Relaxed structures from a DFT study of interstitial H at the C core of the Frank partial of vacancy type in SiC (P63mc)

They can include metastable forms and reference structures, such as a clean host or a free molecule. Learned potentials proposed many of the starting structures, and made any amorphous part.

The defect in the dipole's cell (C360HSi360, charge -1), relaxed in r2SCAN:
721
Lattice="15.9459 -19.0004 0.0069 16.0182 19.0004 0.1043 0 0 12.3107" pbc="T T T"
C 17.715 -11.632 0.031
C 15.939 -9.073 0.032
C 14.205 -6.493 0.034
C 5.379 4.87 0.032
Si 21.264 -10.879 0.055
C 21.255 -8.993 0.057
Si 19.476 -8.43 0.051
Si 24.8 -8.039 0.069
C 19.486 -6.544 0.065
Si 15.99 -5.93 0.055
Si 21.241 -5.861 0.071
C 16.042 -4.061 0.081
C 21.258 -3.998 0.085
Si 12.58 -3.352 0.065
Si 17.806 -3.436 0.091
C 17.884 -1.565 0.121
C 12.749 -1.53 0.136
Si 16.147 -0.937 0.127
Si 21.36 -0.905 0.125
C 8.974 2.838 0.12
C 14.287 3.405 0.135
C 19.486 3.422 0.128
Si 10.727 3.733 0.133
Si 21.248 3.981 0.124
Si 16.029 4.054 0.127
C 10.682 5.594 0.107
Si 7.113 5.742 0.075
C 21.273 5.848 0.098
C 16.006 5.929 0.108
Si 12.454 6.369 0.107
Si 17.769 6.57 0.103
C 7.126 7.651 0.071
C 12.466 8.248 0.091
C 17.768 8.465 0.086
Si 10.659 8.679 0.085
Si 15.992 9.078 0.087
C 10.664 10.56 0.069
Si 11.054 -0.894 0.163
H 7.188 -0.207 0.208
C 11.079 0.9 0.215
C 16.123 0.928 0.152
C 21.256 0.919 0.229
Si 14.391 1.544 0.163
Si 19.532 1.548 0.171
Si 9.271 0.992 0.278
Si 7.997 -5.258 1.439
C 8.051 -3.379 1.35
C 25.274 0.464 1.437
C 16.772 -16.747 1.509
C 13.23 -14.036 1.522
Si 15.025 -13.486 1.536
C 9.73 -11.101 1.522
Si 13.285 -10.824 1.543
C 7.949 -8.392 1.497
Si 11.519 -8.156 1.533
C 11.533 -6.277 1.539
C 6.179 -5.671 1.482
C 2.64 -2.889 1.473
Si 4.477 -2.282 1.462
C 4.437 -0.333 1.514
Si 0.768 0.328 1.47
Si 27.182 0.528 1.534
Si 2.648 2.889 1.519
C 18.609 -14.19 1.551
Si 20.394 -13.498 1.57
C 15.041 -11.568 1.555
C 20.397 -11.575 1.585
Si 18.604 -10.987 1.574
C 18.6 -9.091 1.585
C 13.271 -8.933 1.552
C 23.926 -8.748 1.606
Si 16.832 -8.454 1.577
Si 22.121 -8.301 1.6
C 16.85 -6.566 1.593
C 22.122 -6.435 1.608
Si 18.616 -5.933 1.605
Si 13.351 -5.84 1.574
Si 23.869 -5.706 1.605
C 18.654 -4.063 1.626
C 13.416 -3.992 1.61
C 23.847 -3.889 1.603
Si 15.198 -3.421 1.625
Si 20.404 -3.4 1.63
Si 9.865 -3.051 1.554
Si 25.495 -2.966 1.601
C 29.11 -2.934 1.588
Si 24.228 -1.087 1.564
C 30.884 -0.304 1.575
C 6.311 2.364 1.595
C 27.364 2.522 1.59
Si 29.179 3.026 1.604
Si 8.028 3.304 1.648
Si 23.875 3.791 1.589
C 8.022 5.213 1.626
C 23.93 5.644 1.6
C 13.365 5.835 1.649
C 18.637 5.932 1.644
Si 25.75 5.998 1.615
Si 9.771 6.091 1.641
Si 15.122 6.533 1.645
Si 20.415 6.504 1.635
C 9.796 7.976 1.626
Si 7.981 8.375 1.61
C 15.121 8.421 1.628
C 20.417 8.391 1.619
Si 23.993 8.717 1.61
Si 13.328 8.939 1.627
Si 18.657 9.079 1.622
C 13.319 10.839 1.611
C 18.646 10.981 1.609
Si 11.511 11.299 1.607
Si 22.206 11.415 1.603
Si 16.862 11.636 1.608
C 11.497 13.214 1.598
C 16.848 13.56 1.596
Si 13.218 14.09 1.594
Si 18.648 14.184 1.59
Si 14.969 16.757 1.58
C 15.297 -1.558 1.667
C 20.496 -1.543 1.66
C 10.052 -1.225 1.712
Si 13.573 -0.925 1.685
Si 18.74 -0.934 1.664
C 13.57 0.918 1.712
C 18.686 0.928 1.704
Si 11.829 1.492 1.748
Si 16.956 1.56 1.691
C 11.669 3.308 1.682
C 16.89 3.438 1.668
C 22.089 3.357 1.666
Si 13.403 3.983 1.672
Si 18.64 4.053 1.665
C 8.848 -0.175 1.837
Si 22.177 1.5 1.798
Si 6.102 0.463 2.069
C 7.507 -0.743 2.154
Si 7.241 -2.538 2.824
Si 24.465 1.267 2.936
C 14.033 -16.69 3.037
Si 8.853 -7.861 3.036
C 8.847 -5.966 3.007
Si 5.329 -4.932 3.017
C 5.376 -2.966 2.99
C 1.652 -0.319 3.018
Si 3.454 0.316 3.035
Si 15.858 -16.094 3.051
C 15.907 -14.168 3.074
Si 17.703 -13.546 3.091
Si 12.377 -13.299 3.062
C 17.715 -11.628 3.109
C 12.384 -11.385 3.078
Si 15.94 -10.966 3.098
Si 21.26 -10.875 3.133
Si 10.636 -10.575 3.064
C 15.938 -9.072 3.11
C 21.254 -8.99 3.135
C 10.605 -8.685 3.067
Si 14.182 -8.369 3.097
Si 19.475 -8.428 3.129
Si 24.8 -8.039 3.146
C 14.205 -6.492 3.114
C 19.486 -6.543 3.142
C 24.802 -6.169 3.143
Si 15.99 -5.93 3.133
Si 21.241 -5.861 3.149
Si 10.675 -5.587 3.077
Si 26.522 -5.262 3.143
C 10.731 -3.727 3.111
Si 22.996 -3.31 3.142
C 26.493 -3.336 3.139
Si 28.157 -2.33 3.124
C 23.159 -1.419 3.125
C 28.063 -0.272 3.088
Si 29.946 0.355 3.115
C 3.55 2.262 3.068
Si 5.352 3.009 3.113
C 24.698 3.096 3.113
Si 26.537 3.32 3.134
C 5.353 4.931 3.119
Si 23.073 6.323 3.146
C 7.124 7.661 3.148
C 23.075 8.201 3.148
C 10.664 10.561 3.147
C 21.307 10.848 3.144
C 15.975 10.982 3.149
Si 14.175 11.552 3.147
Si 19.545 11.593 3.145
C 14.148 13.492 3.135
C 19.54 13.519 3.131
Si 15.928 14.188 3.132
C 15.897 16.116 3.121
Si 17.714 16.754 3.115
C 16.042 -4.061 3.161
C 21.259 -3.998 3.163
Si 17.805 -3.436 3.169
Si 12.568 -3.349 3.151
C 17.882 -1.564 3.2
C 12.716 -1.523 3.226
Si 16.145 -0.936 3.207
Si 21.361 -0.905 3.203
C 16.121 0.929 3.231
Si 14.387 1.545 3.242
Si 19.534 1.549 3.249
C 8.959 2.836 3.198
C 14.288 3.406 3.212
C 19.487 3.422 3.206
Si 10.719 3.73 3.212
Si 21.249 3.981 3.201
Si 16.029 4.054 3.204
C 26.6 5.248 3.153
C 10.678 5.593 3.185
Si 7.108 5.758 3.155
C 21.273 5.848 3.175
C 16.006 5.929 3.186
Si 12.451 6.368 3.185
Si 17.769 6.57 3.18
C 12.465 8.248 3.169
C 17.767 8.465 3.163
Si 10.658 8.68 3.163
Si 21.322 8.954 3.154
Si 15.991 9.078 3.164
Si 11.007 -0.894 3.258
C 11.023 0.898 3.298
C 21.257 0.919 3.307
Si 9.195 0.973 3.369
C 8.013 -3.332 4.443
Si 6.045 0.459 4.423
Si 7.981 -5.233 4.523
C 2.618 -2.898 4.546
Si 4.439 -2.282 4.535
C 25.274 0.464 4.515
C 16.757 -16.746 4.593
C 18.601 -14.181 4.635
C 13.229 -14.036 4.6
Si 15.024 -13.485 4.615
C 15.041 -11.567 4.633
C 9.729 -11.101 4.6
Si 13.284 -10.824 4.621
C 13.27 -8.933 4.63
C 7.947 -8.391 4.576
Si 11.518 -8.155 4.611
C 11.531 -6.274 4.619
C 6.172 -5.671 4.559
Si 9.829 -3.026 4.644
Si 24.228 -1.087 4.642
C 4.321 -0.341 4.579
Si 0.739 0.329 4.564
Si 27.181 0.527 4.613
Si 2.629 2.899 4.607
Si 20.382 -13.477 4.664
C 20.392 -11.561 4.671
Si 18.6 -10.982 4.655
C 18.598 -9.087 4.663
C 23.926 -8.746 4.685
Si 16.831 -8.452 4.654
Si 22.12 -8.3 4.679
C 16.851 -6.566 4.67
C 22.121 -6.435 4.686
Si 18.617 -5.933 4.683
Si 13.35 -5.838 4.653
Si 23.869 -5.706 4.683
C 18.655 -4.063 4.703
C 13.413 -3.99 4.688
C 23.847 -3.889 4.681
Si 15.196 -3.42 4.702
Si 20.405 -3.4 4.707
Si 25.496 -2.967 4.679
C 29.106 -2.936 4.667
C 15.289 -1.556 4.743
C 20.497 -1.543 4.737
Si 18.741 -0.934 4.741
C 30.867 -0.306 4.662
C 6.269 2.42 4.664
C 27.363 2.521 4.668
Si 29.178 3.026 4.683
Si 8.011 3.313 4.723
C 16.891 3.439 4.745
C 22.089 3.357 4.743
Si 23.875 3.791 4.667
Si 13.402 3.983 4.747
Si 18.64 4.054 4.742
C 8.018 5.221 4.702
C 23.93 5.644 4.677
C 13.365 5.835 4.726
C 18.638 5.932 4.721
Si 25.75 5.998 4.693
Si 9.769 6.094 4.718
Si 15.122 6.533 4.722
Si 20.415 6.504 4.712
C 9.795 7.978 4.704
Si 7.981 8.378 4.689
C 15.121 8.421 4.706
C 20.417 8.391 4.696
Si 23.992 8.717 4.688
Si 13.327 8.939 4.704
Si 18.656 9.078 4.699
C 13.319 10.839 4.689
C 18.644 10.98 4.685
Si 11.51 11.299 4.684
Si 22.206 11.415 4.68
Si 16.859 11.634 4.686
C 11.496 13.214 4.676
C 16.842 13.556 4.673
Si 13.216 14.088 4.672
Si 18.639 14.179 4.666
Si 14.962 16.755 4.66
C 9.949 -1.192 4.816
Si 13.563 -0.922 4.761
C 13.556 0.921 4.784
C 18.687 0.929 4.781
Si 11.81 1.492 4.823
Si 16.957 1.562 4.767
C 11.668 3.309 4.755
Si 22.177 1.5 4.876
C 8.73 -0.068 4.991
C 7.244 -0.529 5.497
Si 7.171 -2.489 5.909
Si 24.464 1.267 6.014
C 14.029 -16.691 6.119
Si 15.853 -16.093 6.135
Si 12.377 -13.299 6.141
Si 10.635 -10.574 6.141
C 10.603 -8.683 6.144
Si 8.85 -7.856 6.112
C 8.842 -5.957 6.081
Si 5.318 -4.94 6.091
C 5.343 -2.989 6.058
C 1.653 -0.318 6.104
Si 3.466 0.32 6.104
C 3.545 2.262 6.144
C 15.904 -14.167 6.155
Si 17.699 -13.543 6.174
C 17.713 -11.626 6.19
C 12.383 -11.384 6.156
Si 15.939 -10.965 6.177
Si 21.26 -10.872 6.217
C 15.938 -9.071 6.187
C 21.254 -8.988 6.215
Si 14.182 -8.368 6.175
Si 19.475 -8.427 6.208
Si 24.8 -8.038 6.225
C 14.206 -6.492 6.189
C 19.486 -6.543 6.22
C 24.802 -6.169 6.222
Si 15.991 -5.929 6.21
Si 21.241 -5.86 6.227
Si 10.671 -5.58 6.152
Si 26.522 -5.263 6.221
C 16.044 -4.061 6.236
C 21.259 -3.998 6.241
C 10.723 -3.716 6.184
Si 17.806 -3.435 6.245
Si 12.562 -3.343 6.225
Si 22.997 -3.31 6.22
C 26.493 -3.336 6.217
Si 28.155 -2.33 6.203
C 23.159 -1.419 6.203
C 28.059 -0.272 6.17
Si 29.939 0.354 6.199
Si 5.351 2.988 6.184
C 24.698 3.096 6.191
Si 26.537 3.32 6.212
C 5.351 4.924 6.203
C 26.599 5.247 6.231
Si 7.106 5.756 6.235
Si 23.073 6.323 6.223
C 7.123 7.661 6.228
C 12.466 8.249 6.247
C 23.074 8.2 6.225
C 17.767 8.465 6.241
Si 10.658 8.68 6.241
Si 21.322 8.954 6.232
Si 15.991 9.077 6.242
C 10.664 10.561 6.225
C 21.306 10.848 6.221
C 15.975 10.981 6.227
Si 14.174 11.551 6.225
Si 19.541 11.59 6.222
C 14.147 13.492 6.213
C 19.532 13.513 6.207
Si 15.927 14.187 6.21
C 15.895 16.115 6.2
Si 17.711 16.755 6.195
C 17.883 -1.564 6.275
C 12.698 -1.517 6.296
Si 10.984 -0.882 6.332
Si 16.147 -0.935 6.28
Si 21.361 -0.905 6.28
C 16.121 0.93 6.303
Si 14.386 1.547 6.313
Si 19.534 1.549 6.326
C 8.972 2.856 6.268
C 14.289 3.407 6.287
C 19.487 3.422 6.283
Si 10.723 3.736 6.285
Si 21.248 3.981 6.279
Si 16.029 4.055 6.281
C 10.681 5.597 6.261
C 21.273 5.848 6.253
C 16.007 5.93 6.263
Si 12.453 6.37 6.262
Si 17.77 6.57 6.257
C 11.025 0.907 6.383
C 21.257 0.919 6.384
Si 9.201 1.005 6.458
Si 6.299 0.268 7.363
C 8.005 -3.31 7.51
C 6.172 -5.67 7.634
Si 7.978 -5.223 7.595
C 2.626 -2.896 7.623
Si 4.453 -2.296 7.598
C 4.456 -0.342 7.568
Si 0.751 0.328 7.644
C 25.273 0.464 7.594
C 16.761 -16.746 7.674
C 18.603 -14.185 7.714
C 13.228 -14.036 7.679
Si 15.023 -13.485 7.694
Si 20.387 -13.489 7.744
C 15.04 -11.567 7.711
C 9.729 -11.102 7.677
Si 18.602 -10.984 7.735
Si 13.284 -10.824 7.698
C 18.599 -9.089 7.741
C 13.27 -8.933 7.707
Si 16.832 -8.453 7.732
C 7.946 -8.392 7.651
Si 11.519 -8.154 7.686
C 16.851 -6.566 7.747
C 11.532 -6.274 7.69
Si 13.351 -5.838 7.726
Si 9.829 -3.021 7.72
C 29.108 -2.936 7.746
Si 24.228 -1.087 7.72
C 30.874 -0.305 7.744
Si 27.18 0.527 7.692
C 6.322 2.315 7.672
C 27.362 2.522 7.747
Si 2.636 2.894 7.682
Si 23.875 3.791 7.745
Si 18.641 14.178 7.744
Si 14.965 16.756 7.74
C 20.394 -11.569 7.753
C 23.926 -8.747 7.763
Si 22.121 -8.3 7.758
C 22.122 -6.435 7.764
Si 18.617 -5.933 7.76
Si 23.869 -5.706 7.761
C 18.656 -4.063 7.78
C 13.415 -3.99 7.758
C 23.847 -3.889 7.759
Si 15.198 -3.42 7.776
Si 20.405 -3.4 7.784
Si 25.496 -2.966 7.758
C 15.293 -1.556 7.813
C 20.497 -1.543 7.814
Si 13.569 -0.92 7.828
Si 18.741 -0.934 7.817
Si 16.956 1.562 7.842
Si 29.177 3.026 7.764
Si 8.028 3.304 7.787
C 11.674 3.314 7.829
C 16.89 3.439 7.822
C 22.089 3.357 7.821
Si 13.406 3.985 7.823
Si 18.64 4.054 7.819
C 8.022 5.216 7.779
C 23.93 5.644 7.755
C 13.367 5.837 7.803
C 18.637 5.932 7.799
Si 25.75 5.998 7.77
Si 9.772 6.093 7.795
Si 15.123 6.534 7.799
Si 20.415 6.504 7.79
C 9.796 7.977 7.782
Si 7.981 8.376 7.768
C 15.122 8.422 7.784
C 20.417 8.391 7.774
Si 23.992 8.717 7.764
Si 13.328 8.939 7.782
Si 18.656 9.077 7.777
C 13.319 10.839 7.767
C 18.644 10.979 7.764
Si 11.511 11.299 7.763
Si 22.206 11.416 7.757
Si 16.86 11.634 7.764
C 11.497 13.214 7.754
C 16.844 13.557 7.751
Si 13.217 14.089 7.75
C 9.968 -1.191 7.903
C 13.569 0.922 7.857
C 18.686 0.929 7.857
Si 11.829 1.498 7.894
Si 22.177 1.5 7.954
C 8.77 -0.078 8.097
C 7.293 -0.563 8.667
Si 7.196 -2.516 9.012
C 8.847 -5.963 9.149
C 5.356 -2.995 9.135
Si 3.552 0.315 9.144
Si 24.463 1.267 9.092
C 14.033 -16.69 9.197
Si 15.859 -16.093 9.213
C 15.905 -14.167 9.233
Si 12.376 -13.298 9.218
C 12.383 -11.384 9.233
Si 10.635 -10.575 9.218
C 10.605 -8.684 9.219
Si 8.852 -7.859 9.185
Si 10.676 -5.585 9.224
Si 5.322 -4.944 9.169
C 1.71 -0.319 9.164
C 28.063 -0.271 9.249
C 3.573 2.247 9.208
Si 5.39 2.918 9.229
Si 17.702 -13.548 9.252
C 17.714 -11.63 9.268
Si 15.939 -10.966 9.255
Si 21.263 -10.877 9.294
C 15.939 -9.072 9.265
C 21.255 -8.992 9.293
Si 14.183 -8.369 9.251
Si 19.476 -8.429 9.285
Si 24.8 -8.039 9.303
C 14.207 -6.493 9.265
C 19.486 -6.544 9.298
C 24.803 -6.169 9.3
Si 15.991 -5.93 9.286
Si 21.241 -5.861 9.305
Si 26.523 -5.262 9.299
C 16.044 -4.061 9.311
C 21.258 -3.998 9.319
C 10.734 -3.724 9.251
Si 17.807 -3.436 9.322
Si 12.572 -3.348 9.297
Si 22.996 -3.31 9.298
C 26.494 -3.335 9.296
Si 28.157 -2.329 9.282
C 23.158 -1.418 9.281
Si 29.948 0.355 9.278
C 8.985 2.85 9.343
C 24.697 3.097 9.269
Si 26.536 3.32 9.29
C 5.373 4.88 9.265
C 26.599 5.248 9.309
C 10.684 5.597 9.339
Si 7.112 5.745 9.31
C 21.273 5.848 9.33
C 16.007 5.93 9.341
Si 23.072 6.323 9.301
Si 12.455 6.371 9.339
Si 17.77 6.57 9.336
C 7.125 7.653 9.305
C 12.467 8.25 9.325
C 23.075 8.2 9.302
C 17.768 8.465 9.319
Si 10.659 8.679 9.318
Si 21.322 8.954 9.309
Si 15.992 9.078 9.32
C 10.664 10.561 9.303
C 21.307 10.848 9.299
C 15.976 10.982 9.306
Si 14.176 11.553 9.303
Si 19.542 11.589 9.3
C 14.15 13.494 9.291
C 19.535 13.512 9.285
Si 15.931 14.19 9.288
C 15.905 16.119 9.277
Si 17.728 16.755 9.271
C 17.885 -1.565 9.351
C 12.73 -1.524 9.366
Si 11.029 -0.885 9.399
Si 16.149 -0.936 9.354
Si 21.36 -0.905 9.358
C 16.125 0.929 9.38
Si 14.393 1.546 9.389
Si 19.532 1.549 9.404
C 14.289 3.407 9.365
C 19.486 3.422 9.361
Si 10.731 3.737 9.362
Si 21.248 3.981 9.357
Si 16.029 4.055 9.359
C 11.066 0.906 9.453
C 21.256 0.919 9.462
Si 9.253 1.004 9.534
Si 6.355 0.231 10.408
C 8.037 -3.358 10.582
C 4.507 -0.351 10.646
C 16.778 -16.748 10.746
C 7.948 -8.393 10.727
C 6.177 -5.672 10.713
Si 7.993 -5.247 10.669
C 2.639 -2.895 10.703
Si 4.473 -2.3 10.678
Si 0.789 0.328 10.713
C 25.273 0.464 10.671
C 18.612 -14.195 10.787
C 13.228 -14.035 10.756
Si 15.023 -13.485 10.771
Si 20.401 -13.514 10.812
C 15.04 -11.567 10.788
C 20.399 -11.584 10.824
C 9.729 -11.102 10.754
Si 18.606 -10.991 10.81
Si 13.284 -10.824 10.776
C 18.601 -9.093 10.819
C 13.271 -8.933 10.784
C 23.927 -8.749 10.84
Si 16.833 -8.455 10.81
Si 22.122 -8.301 10.834
Si 11.52 -8.157 10.763
C 16.851 -6.567 10.825
C 22.122 -6.435 10.842
C 11.535 -6.278 10.766
Si 18.617 -5.933 10.838
Si 13.352 -5.84 10.803
Si 23.869 -5.706 10.838
C 13.42 -3.993 10.834
C 23.847 -3.889 10.837
Si 9.857 -3.038 10.789
Si 25.495 -2.966 10.835
C 29.113 -2.933 10.823
Si 24.227 -1.086 10.798
C 30.895 -0.304 10.816
Si 27.181 0.528 10.769
C 6.35 2.277 10.754
C 27.363 2.522 10.824
Si 2.657 2.883 10.753
Si 29.177 3.027 10.84
Si 23.874 3.791 10.822
C 23.929 5.644 10.833
Si 25.749 5.998 10.848
Si 7.982 8.373 10.844
Si 23.992 8.716 10.841
C 13.32 10.84 10.845
C 18.645 10.98 10.842
Si 11.511 11.3 10.84
Si 22.207 11.415 10.836
Si 16.861 11.636 10.842
C 11.498 13.214 10.831
C 16.848 13.559 10.829
Si 13.219 14.091 10.828
Si 18.646 14.18 10.823
Si 14.973 16.758 10.816
C 18.654 -4.063 10.858
Si 15.201 -3.421 10.853
Si 20.404 -3.4 10.862
C 15.303 -1.559 10.891
C 20.495 -1.543 10.892
Si 13.583 -0.924 10.906
Si 18.74 -0.934 10.896
C 13.582 0.919 10.936
C 18.685 0.928 10.936
Si 16.955 1.56 10.922
Si 8.037 3.293 10.864
C 11.674 3.312 10.911
C 16.889 3.438 10.901
C 22.088 3.357 10.899
Si 13.407 3.985 10.903
Si 18.639 4.053 10.898
C 8.025 5.207 10.856
C 13.368 5.837 10.881
C 18.637 5.932 10.877
Si 9.773 6.09 10.872
Si 15.123 6.534 10.878
Si 20.415 6.504 10.868
C 9.796 7.975 10.859
C 15.122 8.422 10.862
C 20.417 8.391 10.852
Si 13.328 8.939 10.86
Si 18.657 9.078 10.855
C 10.043 -1.211 10.956
Si 11.847 1.497 10.972
Si 22.176 1.5 11.032
C 8.866 -0.13 11.126
C 7.463 -0.677 11.572
Si 7.238 -2.558 12.075
C 8.853 -5.975 12.229
C 5.376 -2.978 12.22
C 1.733 -0.317 12.244
Si 3.594 0.32 12.243
Si 24.463 1.268 12.169
C 14.035 -16.69 12.27
Si 15.863 -16.094 12.284
C 15.908 -14.168 12.307
Si 17.704 -13.55 12.324
Si 12.376 -13.299 12.296
C 12.384 -11.385 12.311
Si 15.94 -10.967 12.331
Si 10.636 -10.576 12.296
C 10.607 -8.686 12.298
Si 14.182 -8.369 12.33
Si 8.855 -7.865 12.264
Si 10.68 -5.593 12.302
Si 5.329 -4.938 12.251
C 10.746 -3.735 12.329
C 28.065 -0.271 12.322
Si 29.951 0.355 12.348
C 3.587 2.244 12.29
Si 5.403 2.898 12.317
C 24.697 3.097 12.346
Si 17.737 16.758 12.349
C 24.803 -6.169 12.377
Si 26.523 -5.262 12.376
Si 22.996 -3.31 12.375
C 26.494 -3.335 12.372
Si 28.158 -2.329 12.357
C 23.157 -1.418 12.358
Si 26.536 3.321 12.367
C 26.599 5.248 12.386
Si 23.073 6.323 12.379
C 23.075 8.201 12.38
Si 21.322 8.954 12.387
C 21.308 10.848 12.377
C 15.976 10.983 12.383
Si 14.176 11.553 12.381
Si 19.544 11.592 12.378
C 14.151 13.495 12.368
C 19.54 13.517 12.364
Si 15.933 14.192 12.366
C 15.91 16.121 12.355
